Relaxed structures: P63/mmc Co(0001) on P63/m Ca5P3O12F(0001)

13 cells of Co(0001) on 1 of Ca5P3O12F(0001), with [2-750] along [11-20]; the film is strained by +4.8% and +4.8% in the plane and −5.3% along its normal. The learned potential PET-MAD placed the film on the substrate, for up to three pairs of terminations. DFT then relaxed up to 6 Å on each side of the interface, with the rest of the substrate held and the rest of the film rigid, and the same atoms of each slab alone.

The interface (Ca30Co78F6O72P18), relaxed in r2SCAN+rVV10:
204
Lattice="9.3198 0 0 -4.6599 8.0712 0 0 0 44.8" pbc="T T F"
Ca -0.002 5.385 6.727
O 0.599 2.979 6.872
O -2.385 6.06 6.872
O 1.78 7.106 6.878
F 9.316 0.003 7.987
O 5.794 1.25 8.027
O 2.843 2.431 8.019
O 5.342 4.39 8.023
P 1.505 3.161 8.112
P -2.68 5.188 8.115
P 1.169 7.797 8.118
Ca 2.273 0.076 8.216
Ca 8.113 1.938 8.216
Ca 3.584 6.063 8.217
O -1.429 4.275 8.284
O 1.674 4.7 8.277
O -0.251 7.175 8.279
O -2.732 6.121 9.35
O 0.726 2.654 9.35
O 1.994 7.368 9.356
Ca 4.656 2.688 9.599
Ca 0.002 5.382 9.94
O 2.745 0.689 10.342
O 7.361 2.03 10.345
O 3.88 5.354 10.344
O 4.924 0.996 11.516
O 3.061 3.311 11.515
O 5.997 3.764 11.511
P 3.574 0.254 11.56
Ca 1.086 2.004 11.565
P 7.316 2.968 11.56
O -0.786 3.91 11.577
P 3.091 4.85 11.561
O 1.667 5.435 11.579
Ca -3.469 6.124 11.567
O -0.881 6.799 11.575
Ca 2.382 8.01 11.568
F -4.657 8.069 11.589
O 2.783 0.693 12.803
O 7.328 2.063 12.803
O 3.869 5.314 12.803
Ca 4.66 2.69 13.286
Ca 0 5.381 13.276
O 0.791 2.757 13.758
O -2.668 6.008 13.758
O 1.877 7.378 13.758
F 0 0 14.996
Ca 2.283 0.06 14.996
O 5.542 1.277 14.996
Ca 8.126 1.947 14.996
O 2.995 2.633 14.996
P 1.577 3.216 14.996
O 5.443 4.161 14.996
O -1.344 4.298 14.996
O 1.61 4.758 14.996
P -2.663 5.098 14.996
Ca 3.571 6.064 14.996
O -0.266 7.086 14.996
P 1.086 7.828 14.996
O 0.791 2.757 16.233
O -2.668 6.008 16.233
O 1.877 7.378 16.233
Ca 4.66 2.69 16.706
Ca 0 5.381 16.715
O 2.783 0.693 17.188
O 7.328 2.063 17.188
O 3.869 5.314 17.188
F 0 0 18.425
P 3.574 0.243 18.425
O 4.926 0.985 18.425
Ca 1.089 2.007 18.425
P 7.323 2.974 18.425
O 3.05 3.313 18.425
O 6.004 3.774 18.425
O -0.783 3.91 18.425
P 3.083 4.855 18.425
O 1.665 5.438 18.425
Ca -3.466 6.124 18.425
O -0.882 6.794 18.425
Ca 2.377 8.011 18.425
O 2.783 0.693 19.663
O 7.328 2.063 19.663
O 3.869 5.314 19.663
Ca 4.66 2.69 20.145
Ca 0 5.381 20.136
O 0.791 2.757 20.618
O -2.668 6.008 20.618
O 1.877 7.378 20.618
F 0 0 21.788
Ca 2.268 0.044 21.828
O 5.542 1.276 21.832
Ca 8.148 1.942 21.828
O 2.993 2.634 21.832
O 5.445 4.162 21.832
Ca 3.563 6.085 21.827
P 1.568 3.217 21.862
O -1.34 4.306 21.902
O 1.6 4.758 21.902
P -2.658 5.105 21.862
O -0.261 7.079 21.903
P 1.09 7.822 21.862
O 0.778 2.713 23.077
O -2.699 6.04 23.077
O 1.921 7.391 23.077
Ca 4.659 2.692 23.424
Ca -0.002 5.381 23.759
O 2.633 0.67 24.021
O 7.421 1.948 24.021
O 3.923 5.453 24.019
O 4.9 0.87 25.035
O 2.96 3.393 25.036
O 6.115 3.811 25.036
P 3.5 0.228 25.211
Ca 1.065 2.019 25.242
P 7.371 2.919 25.212
P 3.104 4.927 25.209
Ca -3.447 6.139 25.242
Ca 2.377 7.987 25.242
O -0.665 3.72 25.347
O 1.769 5.639 25.343
O -1.11 6.787 25.349
F 9.318 0 25.401
O 2.86 0.927 26.443
O 7.088 2.016 26.445
O 4.025 5.136 26.442
Ca 4.657 2.692 26.512
Co 2.875 0.848 28.505
Co 7.136 2.079 28.508
Co 3.937 5.157 28.505
Co -0.362 3.933 28.599
Co 1.416 5.809 28.601
Co -1.097 6.414 28.597
Co 5.384 0.196 28.701
Co 0.338 1.43 28.691
Co 2.117 3.308 28.702
Co 6.439 4.586 28.703
Co -3.612 7.067 28.687
Co 3.24 7.666 28.689
Co 4.651 2.704 28.988
Co 1.438 0.415 30.509
Co 8.218 1.046 30.513
Co 0.661 2.913 30.52
Co -1.807 3.485 30.474
Co 2.518 4.78 30.476
Co -0.017 5.375 30.471
Co -2.49 6.022 30.52
Co 4.285 6.6 30.506
Co 1.782 7.198 30.52
Co -0.762 7.871 30.477
Co 5.826 1.594 30.589
Co 3.117 2.193 30.59
Co 4.985 4.255 30.601
Co 5.359 0.215 32.498
Co 2.878 0.828 32.525
Co 0.374 1.465 32.489
Co 7.176 2.12 32.52
Co 4.662 2.715 32.482
Co 2.145 3.354 32.49
Co -0.352 3.967 32.495
Co 6.474 4.578 32.496
Co 3.914 5.205 32.525
Co 1.419 5.819 32.496
Co -1.071 6.432 32.497
Co -3.605 7.056 32.489
Co 3.225 7.697 32.487
Co 1.427 0.436 34.422
Co 8.238 1.057 34.422
Co 5.729 1.677 34.422
Co 3.22 2.298 34.422
Co 0.711 2.919 34.422
Co -1.799 3.54 34.422
Co 5.012 4.161 34.422
Co 2.503 4.782 34.422
Co -0.006 5.403 34.422
Co -2.515 6.023 34.422
Co 4.295 6.644 34.422
Co 1.786 7.265 34.422
Co -0.723 7.886 34.422
Co 5.37 0.229 36.317
Co 2.861 0.85 36.317
Co 0.352 1.47 36.317
Co 7.163 2.091 36.317
Co 4.654 2.712 36.317
Co 2.144 3.333 36.317
Co -0.365 3.954 36.317
Co 6.446 4.575 36.317
Co 3.937 5.196 36.317
Co 1.428 5.816 36.317
Co -1.082 6.437 36.317
Co -3.591 7.058 36.317
Co 3.22 7.679 36.317
Co 1.427 0.436 38.213
Co 8.238 1.057 38.213
Co 5.729 1.677 38.213
Co 3.22 2.298 38.213
Co 0.711 2.919 38.213
Co -1.799 3.54 38.213
Co 5.012 4.161 38.213
Co 2.503 4.782 38.213
Co -0.006 5.403 38.213
Co -2.515 6.023 38.213
Co 4.295 6.644 38.213
Co 1.786 7.265 38.213
Co -0.723 7.886 38.213

The strained slab of P63/mmc Co(0001) alone (Co78), relaxed in r2SCAN+rVV10:
78
Lattice="9.3198 0 0 -4.6599 8.0712 0 0 0 23.04" pbc="T T F"
Co 5.361 0.208 6.704
Co 2.852 0.829 6.704
Co 0.343 1.45 6.704
Co 7.154 2.071 6.704
Co 4.644 2.692 6.704
Co 2.135 3.313 6.704
Co -0.374 3.934 6.704
Co 6.437 4.554 6.704
Co 3.928 5.175 6.704
Co 1.418 5.796 6.704
Co -1.091 6.417 6.704
Co -3.6 7.038 6.704
Co 3.211 7.659 6.704
Co 1.418 0.405 8.562
Co 8.229 1.026 8.562
Co 5.72 1.647 8.562
Co 3.21 2.268 8.562
Co 0.701 2.889 8.562
Co -1.808 3.51 8.562
Co 5.003 4.131 8.562
Co 2.494 4.751 8.562
Co -0.016 5.372 8.562
Co -2.525 5.993 8.562
Co 4.286 6.614 8.562
Co 1.777 7.235 8.562
Co -0.733 7.856 8.562
Co 5.369 0.223 10.554
Co 2.86 0.844 10.554
Co 0.351 1.465 10.554
Co 7.162 2.085 10.554
Co 4.652 2.706 10.554
Co 2.143 3.327 10.554
Co -0.366 3.948 10.554
Co 6.445 4.569 10.554
Co 3.936 5.19 10.554
Co 1.426 5.811 10.554
Co -1.083 6.431 10.554
Co -3.592 7.052 10.554
Co 3.219 7.673 10.554
Co 1.423 0.424 12.468
Co 8.233 1.045 12.468
Co 5.724 1.666 12.468
Co 3.215 2.287 12.468
Co 0.706 2.908 12.468
Co -1.804 3.529 12.468
Co 5.007 4.149 12.468
Co 2.498 4.77 12.468
Co -0.011 5.391 12.468
Co -2.521 6.012 12.468
Co 4.29 6.633 12.468
Co 1.781 7.254 12.468
Co -0.728 7.875 12.468
Co 5.365 0.217 14.363
Co 2.856 0.838 14.363
Co 0.347 1.459 14.363
Co 7.158 2.08 14.363
Co 4.649 2.701 14.363
Co 2.139 3.322 14.363
Co -0.37 3.942 14.363
Co 6.441 4.563 14.363
Co 3.932 5.184 14.363
Co 1.423 5.805 14.363
Co -1.087 6.426 14.363
Co -3.596 7.047 14.363
Co 3.215 7.668 14.363
Co 1.423 0.424 16.259
Co 8.233 1.045 16.259
Co 5.724 1.666 16.259
Co 3.215 2.287 16.259
Co 0.706 2.908 16.259
Co -1.804 3.529 16.259
Co 5.007 4.149 16.259
Co 2.498 4.77 16.259
Co -0.011 5.391 16.259
Co -2.521 6.012 16.259
Co 4.29 6.633 16.259
Co 1.781 7.254 16.259
Co -0.728 7.875 16.259
